Relaxed surfaces of La3SnO6 (R-3)

Miller indices refer to the conventional cell with roughly a = 10.3 Å, c = 11.5 Å. A slab's termination, or an adsorbate's site, needn't be the most stable one. Unless it was free, the lattice is the bulk crystal's, which may come from another functional.

A (21-31) slab with CO added as an adsorbate (1 C, 36 La, 73 O and 12 Sn atoms), relaxed in r2SCAN with the first 39 atoms held:
122
Lattice="14.1282 0 0 -1.3327 15.3355 0 0 0 25.3414" pbc="T T F"
Sn 12.511 15.157 6.707
O -0.824 13.33 7.349
O 2.785 14.23 7.325
O 6.548 13.203 7.446
O 10.625 14.682 7.414
O 9.959 10.912 7.503
O 2.938 11.012 7.561
O 12.208 4.891 7.748
O 9.392 6.627 7.718
O 5.186 4.927 7.771
Sn 10.143 4.653 7.9
La -0.144 6.397 7.94
La 6.913 6.423 7.933
O 2.333 6.665 7.851
O 12.733 8.436 7.907
O 5.682 8.505 7.888
Sn 3.149 4.694 8.031
La 10.371 8.702 8.075
La 3.309 8.799 8.089
La 7.745 11.516 8.077
La 0.814 11.697 8.074
La 4.382 12.917 8.164
La 2.87 0.322 8.321
La 9.86 0.222 8.363
La 11.271 12.627 8.382
O 0.399 0.755 8.524
La 6.331 2.764 8.677
La 13.237 2.818 8.674
O 7.679 0.898 8.781
O 11.076 2.101 8.925
O 4.146 2.103 8.953
O 7.682 4.571 9.131
O 0.521 4.535 9.167
O 8.203 9.351 9.3
O 1.12 9.477 9.268
O 12.868 11.075 9.409
O 5.801 11.073 9.476
O 8.871 13.124 9.573
O 1.597 13.105 9.683
Sn 6.209 9.075 9.835
Sn 13.278 9.094 9.792
O -0.401 7.089 10.22
O 6.617 7.061 10.238
O 3.319 4.79 10.304
O 10.364 4.786 10.299
O 11.238 8.727 10.34
O 4.167 8.714 10.36
O 4.272 13.802 10.651
O 9.863 0.239 10.815
O 2.807 0.265 10.835
O 11.389 13.795 10.766
O 13.172 2.175 10.947
La 0.313 0.023 11.003
La 7.313 0.064 10.953
O 6.127 2.235 11.001
La 3.651 2.494 11.177
La 10.651 2.497 11.16
La 1.129 5.384 11.218
La 8.181 5.385 11.226
La 11.664 6.501 11.419
Sn 2.219 13.643 11.448
Sn 9.273 13.666 11.423
La 4.593 6.517 11.48
La 2.093 9.477 11.59
La 9.221 9.511 11.642
O -0.354 9.643 11.732
O 6.717 9.663 11.776
La 5.471 11.825 11.786
La 12.565 11.803 11.826
O 2.983 11.686 12.006
O 9.987 11.781 12.017
O 7.134 13.481 12.059
O 0.113 13.452 12.236
O 1.567 3.18 12.348
O 8.613 3.189 12.39
O 13.214 4.769 12.405
O 2.396 7.138 12.426
O 9.473 7.139 12.416
O 6.113 4.771 12.464
Sn 6.58 2.791 12.933
Sn 13.656 2.786 12.854
O -0.037 0.798 13.249
O 6.992 0.789 13.301
O 2.663 14.102 13.344
O 11.64 2.481 13.388
O 12.301 7.265 13.448
O 9.547 14.203 13.362
O 4.584 2.38 13.469
O 5.269 7.323 13.495
O 1.602 9.849 13.825
O 12.058 10.844 13.842
O 8.794 9.892 13.869
La -0.581 9.07 14.093
La 6.646 9.053 14.135
O 5.321 11.153 14.177
La 7.294 14.616 14.343
La 10.026 11.885 14.439
La 2.801 11.708 14.458
La 2.396 3.062 14.636
Sn 2.603 7.185 14.645
Sn 9.743 7.229 14.642
La 0.068 14.28 14.606
La 4.947 0.255 14.712
La 12.124 0.359 14.667
La 9.487 3.171 14.658
La 12.945 5.453 14.733
O 0.029 3.38 14.759
O 7.104 3.44 14.801
O 3.401 5.169 14.77
O 10.512 5.207 14.838
La 5.862 5.501 14.769
O 0.542 6.942 14.946
O 7.666 6.947 14.929
O 11.889 13.819 15.082
O 2.789 0.879 15.275
O 9.914 0.986 15.283
O 7.872 12.59 15.381
O 5.194 13.889 15.372
O 1.298 12.75 15.569
Sn 5.984 12.079 16.016
C 5.401 8.653 16.907
O 5.042 8.467 17.962

A (21-31) slab with H2O added as an adsorbate (2 H, 36 La, 73 O and 12 Sn atoms), relaxed in r2SCAN with the first 39 atoms held:
123
Lattice="14.1282 0 0 -1.3327 15.3355 0 0 0 25.3414" pbc="T T F"
Sn 12.511 15.157 6.707
O -0.824 13.33 7.349
O 2.785 14.23 7.325
O 6.548 13.203 7.446
O 10.625 14.682 7.414
O 9.959 10.912 7.503
O 2.938 11.012 7.561
O 12.208 4.891 7.748
O 9.392 6.627 7.718
O 5.186 4.927 7.771
Sn 10.143 4.653 7.9
La -0.144 6.397 7.94
La 6.913 6.423 7.933
O 2.333 6.665 7.851
O 12.733 8.436 7.907
O 5.682 8.505 7.888
Sn 3.149 4.694 8.031
La 10.371 8.702 8.075
La 3.309 8.799 8.089
La 7.745 11.516 8.077
La 0.814 11.697 8.074
La 4.382 12.917 8.164
La 2.87 0.322 8.321
La 9.86 0.222 8.363
La 11.271 12.627 8.382
O 0.399 0.755 8.524
La 6.331 2.764 8.677
La 13.237 2.818 8.674
O 7.679 0.898 8.781
O 11.076 2.101 8.925
O 4.146 2.103 8.953
O 7.682 4.571 9.131
O 0.521 4.535 9.167
O 8.203 9.351 9.3
O 1.12 9.477 9.268
O 12.868 11.075 9.409
O 5.801 11.073 9.476
O 8.871 13.124 9.573
O 1.597 13.105 9.683
Sn 6.21 9.073 9.834
Sn 13.28 9.093 9.798
O -0.401 7.088 10.227
O 6.623 7.061 10.235
O 3.315 4.783 10.299
O 10.371 4.796 10.316
O 11.238 8.73 10.344
O 4.172 8.708 10.354
O 4.256 13.807 10.685
O 9.861 0.24 10.816
O 11.378 13.801 10.765
O 2.814 0.259 10.851
La 0.303 0.02 10.998
La 7.316 0.063 10.952
O 6.125 2.229 10.998
O 13.175 2.179 10.952
La 3.648 2.496 11.176
La 10.652 2.504 11.16
La 1.124 5.38 11.224
La 8.189 5.389 11.226
Sn 9.268 13.666 11.423
La 4.594 6.508 11.469
La 11.67 6.521 11.462
Sn 2.204 13.637 11.46
La 2.083 9.448 11.582
La 9.226 9.511 11.643
O -0.343 9.651 11.732
O 6.715 9.658 11.777
La 5.464 11.822 11.784
La 12.554 11.785 11.814
O 2.973 11.68 12.013
O 9.963 11.783 12.01
O 7.124 13.479 12.058
O 0.099 13.456 12.222
O 1.567 3.176 12.355
O 8.613 3.185 12.388
O 13.212 4.771 12.423
O 2.408 7.113 12.419
O 9.463 7.141 12.429
O 6.113 4.764 12.458
Sn 6.582 2.789 12.926
Sn 13.656 2.785 12.863
O -0.033 0.79 13.252
O 6.991 0.782 13.294
O 11.639 2.469 13.39
O 2.596 14.047 13.401
O 9.536 14.198 13.366
O 4.582 2.366 13.462
O 5.271 7.316 13.482
O 12.283 7.27 13.503
O 1.655 9.818 13.809
O 12.002 10.816 13.782
O 8.777 9.887 13.865
La 6.641 9.048 14.112
La -0.568 9.105 14.18
O 5.295 11.137 14.165
La 7.288 14.6 14.346
La 2.788 11.672 14.435
La 10.025 11.864 14.438
La 2.392 3.047 14.642
La 0.049 14.27 14.573
La 4.953 0.258 14.689
La 12.114 0.356 14.661
La 9.484 3.163 14.66
Sn 2.61 7.169 14.65
Sn 9.729 7.226 14.665
O 0.03 3.368 14.768
O 7.099 3.43 14.798
O 3.406 5.136 14.776
La 5.855 5.493 14.766
La 12.945 5.459 14.753
O 10.498 5.197 14.854
O 0.559 6.919 14.944
O 7.633 6.966 14.955
O 11.906 13.822 15.054
O 2.798 0.84 15.282
O 9.905 0.973 15.286
O 7.849 12.573 15.376
O 5.164 13.873 15.364
O 1.068 12.518 15.544
Sn 5.961 12.062 16.013
H 0.258 11.366 16.096
O -0.246 10.495 16.372
H 0.085 10.258 17.24

A (21-31) slab with H2O added as an adsorbate (2 H, 36 La, 73 O and 12 Sn atoms), relaxed in r2SCAN with the first 39 atoms held:
123
Lattice="14.1282 0 0 -1.3327 15.3355 0 0 0 25.3414" pbc="T T F"
Sn 12.511 15.157 6.707
O -0.824 13.33 7.349
O 2.785 14.23 7.325
O 6.548 13.203 7.446
O 10.625 14.682 7.414
O 9.959 10.912 7.503
O 2.938 11.012 7.561
O 12.208 4.891 7.748
O 9.392 6.627 7.718
O 5.186 4.927 7.771
Sn 10.143 4.653 7.9
La -0.144 6.397 7.94
La 6.913 6.423 7.933
O 2.333 6.665 7.851
O 12.733 8.436 7.907
O 5.682 8.505 7.888
Sn 3.149 4.694 8.031
La 10.371 8.702 8.075
La 3.309 8.799 8.089
La 7.745 11.516 8.077
La 0.814 11.697 8.074
La 4.382 12.917 8.164
La 2.87 0.322 8.321
La 9.86 0.222 8.363
La 11.271 12.627 8.382
O 0.399 0.755 8.524
La 6.331 2.764 8.677
La 13.237 2.818 8.674
O 7.679 0.898 8.781
O 11.076 2.101 8.925
O 4.146 2.103 8.953
O 7.682 4.571 9.131
O 0.521 4.535 9.167
O 8.203 9.351 9.3
O 1.12 9.477 9.268
O 12.868 11.075 9.409
O 5.801 11.073 9.476
O 8.871 13.124 9.573
O 1.597 13.105 9.683
Sn 6.211 9.075 9.835
Sn 13.28 9.093 9.792
O -0.401 7.086 10.222
O 6.617 7.06 10.238
O 3.323 4.785 10.309
O 10.367 4.787 10.31
O 11.239 8.726 10.341
O 4.173 8.708 10.359
O 4.273 13.808 10.648
O 9.859 0.246 10.81
O 2.806 0.264 10.834
O 11.381 13.799 10.762
La 0.307 0.022 11.002
La 7.311 0.069 10.959
O 6.13 2.245 11.002
O 13.169 2.19 10.951
La 3.649 2.484 11.185
La 10.655 2.497 11.154
La 1.133 5.38 11.22
La 8.185 5.392 11.225
La 11.67 6.504 11.431
Sn 2.219 13.639 11.447
Sn 9.266 13.672 11.423
La 4.59 6.517 11.477
La 2.094 9.48 11.587
La 9.232 9.519 11.641
O -0.355 9.642 11.731
O 6.727 9.663 11.776
La 5.468 11.832 11.782
La 12.558 11.802 11.816
O 2.996 11.675 11.991
O 9.982 11.789 12.021
O 7.128 13.494 12.062
O 0.091 13.45 12.217
O 1.575 3.174 12.359
O 8.615 3.199 12.408
O 13.224 4.774 12.417
O 2.399 7.143 12.419
O 9.47 7.138 12.425
O 6.134 4.778 12.494
Sn 6.586 2.794 12.933
Sn 13.666 2.788 12.864
O -0.065 0.789 13.243
O 6.996 0.803 13.315
O 2.639 14.067 13.342
O 11.64 2.496 13.396
O 9.533 14.221 13.36
O 4.599 2.393 13.478
O 5.273 7.342 13.485
O 12.302 7.272 13.46
O 1.604 9.858 13.819
O 12.059 10.846 13.837
O 8.801 9.884 13.865
La -0.576 9.084 14.095
La 6.659 9.076 14.112
O 5.334 11.149 14.161
La 10.041 11.91 14.444
La 7.282 14.622 14.356
La 2.812 11.717 14.457
La 9.554 3.178 14.641
Sn 2.608 7.206 14.644
La 0.06 14.253 14.586
La 12.125 0.35 14.671
La 2.419 3.058 14.661
O 3.407 5.188 14.745
La 12.967 5.465 14.742
Sn 9.736 7.245 14.653
La 4.925 0.255 14.763
O 0.042 3.383 14.765
O 7.13 3.446 14.831
La 5.838 5.541 14.771
O 10.532 5.222 14.866
O 0.549 6.962 14.954
O 7.644 6.979 14.955
O 11.845 13.782 15.071
O 2.722 0.846 15.211
O 9.917 0.998 15.299
O 7.881 12.596 15.381
O 5.183 13.858 15.368
O 1.295 12.739 15.573
H 6.405 2.671 15.832
Sn 5.994 12.062 16.016
O 5.768 2.116 16.455
H 6.236 1.965 17.279

A (21-31) slab with H2O added as an adsorbate (2 H, 36 La, 73 O and 12 Sn atoms), relaxed in r2SCAN with the first 39 atoms held:
123
Lattice="14.1282 0 0 -1.3327 15.3355 0 0 0 25.3414" pbc="T T F"
Sn 12.511 15.157 6.707
O -0.824 13.33 7.349
O 2.785 14.23 7.325
O 6.548 13.203 7.446
O 10.625 14.682 7.414
O 9.959 10.912 7.503
O 2.938 11.012 7.561
O 12.208 4.891 7.748
O 9.392 6.627 7.718
O 5.186 4.927 7.771
Sn 10.143 4.653 7.9
La -0.144 6.397 7.94
La 6.913 6.423 7.933
O 2.333 6.665 7.851
O 12.733 8.436 7.907
O 5.682 8.505 7.888
Sn 3.149 4.694 8.031
La 10.371 8.702 8.075
La 3.309 8.799 8.089
La 7.745 11.516 8.077
La 0.814 11.697 8.074
La 4.382 12.917 8.164
La 2.87 0.322 8.321
La 9.86 0.222 8.363
La 11.271 12.627 8.382
O 0.399 0.755 8.524
La 6.331 2.764 8.677
La 13.237 2.818 8.674
O 7.679 0.898 8.781
O 11.076 2.101 8.925
O 4.146 2.103 8.953
O 7.682 4.571 9.131
O 0.521 4.535 9.167
O 8.203 9.351 9.3
O 1.12 9.477 9.268
O 12.868 11.075 9.409
O 5.801 11.073 9.476
O 8.871 13.124 9.573
O 1.597 13.105 9.683
Sn 6.211 9.074 9.835
Sn 13.28 9.095 9.793
O -0.4 7.088 10.221
O 6.618 7.06 10.237
O 3.32 4.79 10.307
O 10.371 4.776 10.306
O 11.242 8.718 10.337
O 4.169 8.716 10.361
O 4.262 13.808 10.647
O 9.864 0.239 10.817
O 2.802 0.272 10.832
O 11.388 13.803 10.767
La 0.306 0.029 11.012
La 7.308 0.064 10.951
O 6.127 2.246 11.001
O 13.176 2.184 10.956
La 3.655 2.495 11.169
La 10.66 2.486 11.173
La 1.133 5.391 11.218
La 8.187 5.38 11.227
La 11.664 6.498 11.418
Sn 2.211 13.65 11.449
Sn 9.268 13.658 11.421
La 4.598 6.521 11.488
La 2.095 9.483 11.592
La 9.23 9.511 11.636
O -0.347 9.649 11.729
O 6.718 9.661 11.776
La 5.456 11.825 11.777
La 12.564 11.809 11.829
O 2.973 11.696 12.009
O 9.996 11.77 11.998
O 7.111 13.474 12.034
O 0.111 13.467 12.239
O 1.573 3.19 12.363
O 8.624 3.181 12.398
O 13.231 4.771 12.434
O 2.4 7.141 12.43
O 9.475 7.136 12.415
O 6.128 4.777 12.47
Sn 6.592 2.793 12.937
Sn 13.668 2.79 12.867
O -0.034 0.814 13.272
O 6.972 0.783 13.296
O 2.654 14.114 13.344
O 11.667 2.492 13.419
O 12.312 7.275 13.437
O 9.509 14.162 13.359
O 4.589 2.392 13.468
O 5.28 7.336 13.495
O 1.608 9.861 13.826
O 12.049 10.822 13.825
O 8.793 9.88 13.855
La -0.574 9.084 14.093
La 6.651 9.078 14.115
O 5.317 11.156 14.164
La 7.272 14.584 14.326
La 10.036 11.896 14.436
La 2.799 11.725 14.464
La 2.477 3.084 14.619
Sn 9.738 7.25 14.645
La 0.05 14.299 14.61
La 4.951 0.248 14.72
La 12.101 0.338 14.706
La 9.503 3.164 14.676
La 12.929 5.495 14.738
Sn 2.61 7.206 14.656
O 0.082 3.423 14.787
O 7.115 3.444 14.803
O 3.44 5.189 14.789
O 10.507 5.225 14.826
La 5.888 5.515 14.774
O 0.543 6.959 14.957
O 7.66 6.991 14.956
O 11.869 13.752 15.015
O 9.861 0.963 15.233
O 2.805 0.904 15.294
O 7.864 12.571 15.387
O 5.164 13.862 15.379
O 1.281 12.766 15.564
H 13.684 2.554 15.869
Sn 5.977 12.058 16.027
O 13.195 1.902 16.518
H 13.747 1.773 17.291

A (21-31) slab with H2O added as an adsorbate (2 H, 36 La, 73 O and 12 Sn atoms), relaxed in r2SCAN with the first 39 atoms held:
123
Lattice="14.1282 0 0 -1.3327 15.3355 0 0 0 25.3414" pbc="T T F"
Sn 12.511 15.157 6.707
O -0.824 13.33 7.349
O 2.785 14.23 7.325
O 6.548 13.203 7.446
O 10.625 14.682 7.414
O 9.959 10.912 7.503
O 2.938 11.012 7.561
O 12.208 4.891 7.748
O 9.392 6.627 7.718
O 5.186 4.927 7.771
Sn 10.143 4.653 7.9
La -0.144 6.397 7.94
La 6.913 6.423 7.933
O 2.333 6.665 7.851
O 12.733 8.436 7.907
O 5.682 8.505 7.888
Sn 3.149 4.694 8.031
La 10.371 8.702 8.075
La 3.309 8.799 8.089
La 7.745 11.516 8.077
La 0.814 11.697 8.074
La 4.382 12.917 8.164
La 2.87 0.322 8.321
La 9.86 0.222 8.363
La 11.271 12.627 8.382
O 0.399 0.755 8.524
La 6.331 2.764 8.677
La 13.237 2.818 8.674
O 7.679 0.898 8.781
O 11.076 2.101 8.925
O 4.146 2.103 8.953
O 7.682 4.571 9.131
O 0.521 4.535 9.167
O 8.203 9.351 9.3
O 1.12 9.477 9.268
O 12.868 11.075 9.409
O 5.801 11.073 9.476
O 8.871 13.124 9.573
O 1.597 13.105 9.683
Sn 6.199 9.078 9.832
Sn 13.278 9.094 9.789
O -0.395 7.087 10.217
O 6.621 7.068 10.237
O 3.319 4.788 10.305
O 10.374 4.767 10.282
O 11.236 8.709 10.331
O 4.159 8.715 10.357
O 4.269 13.806 10.67
O 9.874 0.234 10.826
O 2.8 0.27 10.832
O 11.386 13.755 10.769
O 13.174 2.166 10.947
La 7.325 0.059 10.95
O 6.146 2.233 10.992
La -1.027 15.331 10.994
La 3.656 2.489 11.176
La 10.672 2.482 11.17
La 1.128 5.382 11.218
La 8.193 5.38 11.216
La 11.671 6.48 11.401
Sn 9.282 13.648 11.431
La 4.591 6.516 11.468
Sn 2.188 13.654 11.464
La 2.085 9.485 11.596
La 9.206 9.46 11.605
O -0.353 9.636 11.725
O 6.686 9.656 11.778
La 5.446 11.839 11.791
La 12.561 11.789 11.849
O 2.952 11.713 12.027
O 9.936 11.727 11.988
O 7.141 13.475 12.073
O 0.103 13.464 12.243
O 1.58 3.169 12.342
O 8.641 3.199 12.389
O 13.21 4.745 12.388
O 2.394 7.146 12.421
O 9.478 7.11 12.405
O 6.139 4.784 12.455
Sn 6.613 2.805 12.913
Sn 13.675 2.769 12.852
O -0.056 0.761 13.219
O 7.053 0.803 13.291
O 4.62 2.412 13.442
O 11.668 2.464 13.431
O 12.297 7.232 13.433
O 2.634 14.164 13.363
O 9.608 14.159 13.375
O 5.247 7.314 13.49
O 8.738 9.781 13.841
O 1.569 9.871 13.828
O 11.988 10.745 13.793
La -0.605 9.042 14.082
La 6.583 9.055 14.108
O 5.259 11.163 14.157
La 7.349 14.597 14.336
La 9.912 11.755 14.397
La 2.727 11.743 14.467
La 2.433 3.121 14.635
Sn 2.6 7.208 14.646
Sn 9.72 7.233 14.631
La 5.04 0.303 14.694
La 9.5 3.162 14.667
O 0.07 3.4 14.732
La 12.938 5.433 14.723
La 0.168 14.495 14.679
La 12.169 0.403 14.755
O 7.119 3.432 14.796
O 3.428 5.197 14.786
O 10.497 5.198 14.846
La 5.877 5.492 14.763
O 0.542 6.92 14.932
O 7.637 6.975 14.935
O 11.653 13.428 15.184
O 2.923 0.969 15.308
O 9.962 0.976 15.3
O 7.822 12.526 15.348
O 5.221 13.916 15.355
O 1.223 12.81 15.573
Sn 5.926 12.076 16.002
H 12.017 13.427 16.077
O 14.03 0.269 16.293
H 0.313 1.001 16.758

A (21-31) slab (36 La, 72 O and 12 Sn atoms), relaxed in r2SCAN with the first 39 atoms held:
120
Lattice="14.1282 0 0 -1.3327 15.3355 0 0 0 25.3414" pbc="T T F"
Sn 12.511 15.157 6.707
O -0.824 13.33 7.349
O 2.785 14.23 7.325
O 6.548 13.203 7.446
O 10.625 14.682 7.414
O 9.959 10.912 7.503
O 2.938 11.012 7.561
O 12.208 4.891 7.748
O 9.392 6.627 7.718
O 5.186 4.927 7.771
Sn 10.143 4.653 7.9
La -0.144 6.397 7.94
La 6.913 6.423 7.933
O 2.333 6.665 7.851
O 12.733 8.436 7.907
O 5.682 8.505 7.888
Sn 3.149 4.694 8.031
La 10.371 8.702 8.075
La 3.309 8.799 8.089
La 7.745 11.516 8.077
La 0.814 11.697 8.074
La 4.382 12.917 8.164
La 2.87 0.322 8.321
La 9.86 0.222 8.363
La 11.271 12.627 8.382
O 0.399 0.755 8.524
La 6.331 2.764 8.677
La 13.237 2.818 8.674
O 7.679 0.898 8.781
O 11.076 2.101 8.925
O 4.146 2.103 8.953
O 7.682 4.571 9.131
O 0.521 4.535 9.167
O 8.203 9.351 9.3
O 1.12 9.477 9.268
O 12.868 11.075 9.409
O 5.801 11.073 9.476
O 8.871 13.124 9.573
O 1.597 13.105 9.683
Sn 6.21 9.075 9.834
Sn 13.279 9.093 9.792
O -0.402 7.088 10.221
O 6.616 7.061 10.237
O 3.317 4.789 10.303
O 10.364 4.787 10.3
O 11.239 8.727 10.34
O 4.17 8.716 10.361
O 4.269 13.804 10.655
O 9.862 0.24 10.814
O 2.808 0.265 10.836
O 11.389 13.796 10.763
O 13.172 2.177 10.948
La 0.311 0.024 11.003
La 7.313 0.066 10.954
O 6.126 2.235 11.001
La 3.649 2.494 11.177
La 10.65 2.497 11.16
La 1.127 5.383 11.22
La 8.18 5.384 11.226
La 11.662 6.501 11.421
Sn 2.218 13.643 11.449
Sn 9.273 13.669 11.421
La 4.591 6.517 11.479
La 2.094 9.476 11.591
La 9.23 9.514 11.64
O -0.353 9.643 11.731
O 6.722 9.661 11.777
La 5.467 11.829 11.785
La 12.567 11.803 11.823
O 2.983 11.687 12.009
O 9.989 11.785 12.017
O 7.131 13.483 12.057
O 0.112 13.453 12.233
O 1.566 3.179 12.349
O 8.611 3.186 12.389
O 13.211 4.769 12.407
O 2.397 7.137 12.423
O 9.466 7.138 12.417
O 6.112 4.771 12.464
Sn 6.578 2.79 12.934
Sn 13.654 2.786 12.856
O -0.042 0.796 13.251
O 6.991 0.788 13.303
O 2.655 14.098 13.347
O 11.638 2.479 13.389
O 12.297 7.266 13.45
O 9.542 14.207 13.36
O 4.582 2.376 13.468
O 5.275 7.33 13.491
O 1.602 9.846 13.824
O 12.056 10.837 13.835
O 8.797 9.887 13.862
La -0.581 9.069 14.093
La 6.654 9.062 14.11
O 5.328 11.148 14.166
La 7.29 14.609 14.345
La 10.036 11.896 14.439
La 2.801 11.702 14.465
La 2.396 3.058 14.637
Sn 9.734 7.229 14.646
La 0.065 14.272 14.602
La 4.945 0.25 14.712
La 12.121 0.357 14.666
La 9.486 3.165 14.657
La 12.942 5.453 14.735
Sn 2.602 7.184 14.65
O 0.028 3.381 14.759
O 7.103 3.444 14.8
O 3.408 5.161 14.77
O 10.505 5.207 14.842
La 5.859 5.502 14.768
O 0.54 6.94 14.944
O 7.652 6.97 14.951
O 11.875 13.8 15.064
O 2.789 0.872 15.275
O 9.91 0.981 15.28
O 7.877 12.586 15.378
O 5.186 13.874 15.371
O 1.278 12.731 15.562
Sn 5.988 12.066 16.016

A (11-20) slab (24 La, 48 O and 8 Sn atoms), relaxed in r2SCAN+rVV10 with the first 32 atoms held:
80
Lattice="11.3973 0 0 3.7991 11.8569 0 0 0 25.9084" pbc="T T F"
O 2.548 2.722 11.286
O 10.146 8.651 11.286
La 12.884 4.983 11.387
La 9.084 10.912 11.387
O 10.56 4.736 11.561
O 6.761 10.664 11.561
O 5.051 4.288 11.911
O 12.649 10.216 11.911
La 1.486 0.597 11.989
La 9.084 6.526 11.989
O 10.56 0.872 12.117
O 6.761 6.8 12.117
O 5.051 1.399 12.33
O 12.649 7.327 12.33
Sn 3.799 2.964 12.954
Sn 9.498 2.964 12.954
Sn 5.699 8.893 12.954
Sn 11.397 8.893 12.954
O 2.548 4.53 13.579
O 10.146 10.458 13.579
O 8.435 5.057 13.792
O 4.636 10.985 13.792
La 6.112 5.331 13.919
La 13.71 11.259 13.919
O 2.548 1.64 13.998
O 10.146 7.569 13.998
O 8.435 1.193 14.348
O 4.636 7.121 14.348
La 6.112 0.945 14.522
La 2.313 6.874 14.522
O 5.051 3.206 14.622
O 12.649 9.135 14.622
Sn 7.501 6.182 8.047
Sn 5.736 0.127 8.139
O 4.708 1.788 8.803
O 9.357 1.889 8.845
La 2.426 2.403 8.939
O 6.341 7.684 8.865
La 10 8.529 8.861
O 12.004 9.087 8.889
O 8.472 10.38 9.097
O 12.153 3.924 9.311
O 6.714 4.713 9.285
La 9.882 3.909 9.404
O 9.136 6.375 9.433
La 5.751 9.997 9.448
O 3.469 10.328 9.546
O 1.745 0.475 9.565
La 9.328 0.059 10.043
O 6.805 0.283 9.971
O 2.947 6.263 10.128
La 6.239 2.654 10.422
La 5.214 6.248 10.422
La 13.663 8.517 10.368
O 8.351 2.863 11.429
O 4.637 8.577 11.379
O 10.56 3.28 14.529
O 6.846 8.994 14.48
La 1.533 3.34 15.54
La 9.983 5.608 15.486
La 8.957 9.203 15.486
O 12.249 5.594 15.78
O 8.391 11.574 15.937
La 5.868 11.798 15.865
O 13.451 11.382 16.343
O 11.728 1.529 16.363
La 9.445 1.86 16.461
O 6.06 5.482 16.476
La 5.314 7.948 16.504
O 8.482 7.144 16.624
O 3.043 7.933 16.597
O 6.725 1.477 16.812
O 3.193 2.77 17.02
La 5.196 3.328 17.047
O 8.855 4.173 17.044
La 12.77 9.454 16.969
O 5.839 9.968 17.063
O 10.488 10.069 17.106
Sn 9.46 11.73 17.769
Sn 7.695 5.675 17.861

A (10-10) slab (24 La, 48 O and 8 Sn atoms), relaxed in r2SCAN+rVV10 with the first 32 atoms held:
80
Lattice="10.2684 0 0 0 11.3973 0 0 0 28.192" pbc="T T F"
O 4.297 4.636 11.931
La 6.702 9.084 11.858
La 4.169 2.313 12.206
La 2.532 6.112 12.455
O 2.231 8.435 12.482
O 1.668 2.548 12.561
Sn 0 3.799 12.803
Sn 0 9.498 12.803
O 8.6 5.051 13.045
O 8.037 10.56 13.124
La 7.736 1.486 13.151
La 6.099 5.285 13.401
O 5.972 2.962 13.675
La 3.567 9.911 13.748
O 3.741 0.837 13.996
O 1.043 5.051 14.127
O 5.759 8.85 14.202
O 9.644 2.548 14.369
O 4.091 6.347 14.444
O 1.393 10.56 14.575
La 1.567 1.486 14.822
O 9.431 8.435 14.896
La 9.304 6.112 15.17
O 7.365 0.837 15.446
La 7.666 9.911 15.419
O 6.802 6.347 15.526
Sn 5.134 1.9 15.767
Sn 5.134 7.598 15.767
O 3.466 8.85 16.009
O 2.903 2.962 16.088
La 2.602 5.285 16.115
La 0.965 9.084 16.365
La 3.889 2.582 8.052
O 5.906 1.416 8.38
O 4.424 4.65 8.529
O 1.816 3.098 8.729
O 9.317 4.745 8.943
La 1.227 5.4 8.978
O 0.808 7.894 9.017
O 9.403 0.821 9.103
La 9.336 9.827 9.313
La 7.917 2.604 9.401
O 6.956 10.204 9.674
Sn 5.478 0.147 9.919
O 3.629 1.204 9.945
Sn 5.021 5.502 10.215
O 3.28 6.6 10.181
La 2.554 8.914 10.159
La 0.986 1.515 10.311
O 6.723 4.439 10.328
O 0.967 10.545 10.422
La 8.575 5.946 10.754
O 8.735 8.324 11.017
O 4.541 10.152 11.133
O 6.294 1.395 11.224
O 0.661 5.173 11.27
O 6.1 6.82 11.342
O 9.278 2.636 11.4
O 0.77 6.718 16.668
La 8.651 2.352 16.812
O 6.177 8.872 17.042
O 0.509 1.182 17.068
O 8.887 4.87 17.154
O 4.465 6.321 17.196
O 4.407 0.677 17.53
O 6.477 3.037 17.535
O 9.196 9.867 17.456
La 6.522 5.374 17.887
O 1.508 4.351 18.079
La 4.078 9.886 18.144
O 1.831 10.202 18.163
La 2.523 2.255 18.376
Sn 0.076 5.72 18.489
O 8.271 1.006 18.6
Sn 10.174 11.338 18.712
La 7.559 9.052 19.078
O 7.272 6.933 19.238
La 5.999 1.382 19.252
O 5.811 10.4 19.588
O 4.157 2.53 19.741

A (10-11) slab (24 La, 48 O and 8 Sn atoms), relaxed in r2SCAN+rVV10 with the first 26 atoms held:
80
Lattice="7.0413 0 0 0.892 14.0543 0 0 0 29.6621" pbc="T T F"
O 3.993 4.472 12.528
O 4.439 11.499 12.528
La 6.296 4.596 13.023
La 6.742 11.623 13.023
O 6.156 0.031 13.33
O 6.602 7.058 13.33
O 3.378 1.867 14.088
O 3.824 8.895 14.088
La 1.095 1.124 14.34
La 1.541 8.151 14.34
O 0.74 3.454 14.43
O 1.186 10.481 14.43
Sn 3.075 4.226 14.831
Sn 3.521 11.254 14.831
O 5.41 4.998 15.232
O 5.856 12.026 15.232
La 4.609 0.302 15.322
La 5.054 7.329 15.322
O 2.772 6.585 15.574
O 3.218 13.612 15.574
O 6.589 1.395 16.332
O 7.035 8.422 16.332
La 6.894 3.857 16.64
La 7.34 10.884 16.64
O 2.156 3.981 17.134
O 2.602 11.008 17.134
Sn 4.235 10.843 8.055
O 6.361 4.657 8.221
La 5.57 6.652 8.29
O 6.286 11.075 8.497
O 3.511 6.296 8.634
O 4.11 12.847 8.564
La 6.347 13.412 8.711
O 6.952 0.932 9.395
O 7.359 7.937 9.389
La 0.354 3.348 9.6
La 0.889 10.059 9.769
O 3.294 10.485 9.924
O 2.548 3.459 10.187
La 2.957 5.763 10.69
O 4.621 0.066 10.785
O 5.078 7.151 10.828
O 0.877 12.482 10.869
La 3.417 12.81 10.867
O 0.497 5.433 11.104
Sn 7.044 7.421 11.349
Sn 6.624 0.524 11.389
O 6.142 2.513 11.639
La 3.647 2.267 11.747
O 6.618 9.542 11.665
O 1.991 7.935 11.83
La 4.169 9.155 11.789
O 1.57 0.709 11.933
O 4.133 0.716 17.729
O 4.604 7.545 17.832
La 2.426 6.324 17.873
La 2.948 13.212 17.915
O 7.019 5.937 17.997
O 7.495 12.967 18.023
Sn 6.121 0.902 18.273
Sn 6.593 8.059 18.313
O 6.098 10.046 18.559
La 3.178 2.67 18.795
O 5.718 2.998 18.793
O 1.517 8.329 18.834
O 1.082 1.359 18.877
La 3.638 9.716 18.972
O 4.047 12.021 19.475
O 3.302 4.995 19.738
La 5.706 5.421 19.894
La 6.241 12.132 20.062
O 5.793 0.493 20.267
O 6.277 7.543 20.273
La 0.248 2.068 20.952
O 3.085 9.183 21.029
O 2.485 2.633 21.098
O 0.309 4.405 21.165
La 1.026 8.828 21.372
O 7.276 10.823 21.441
Sn 2.36 4.636 21.607
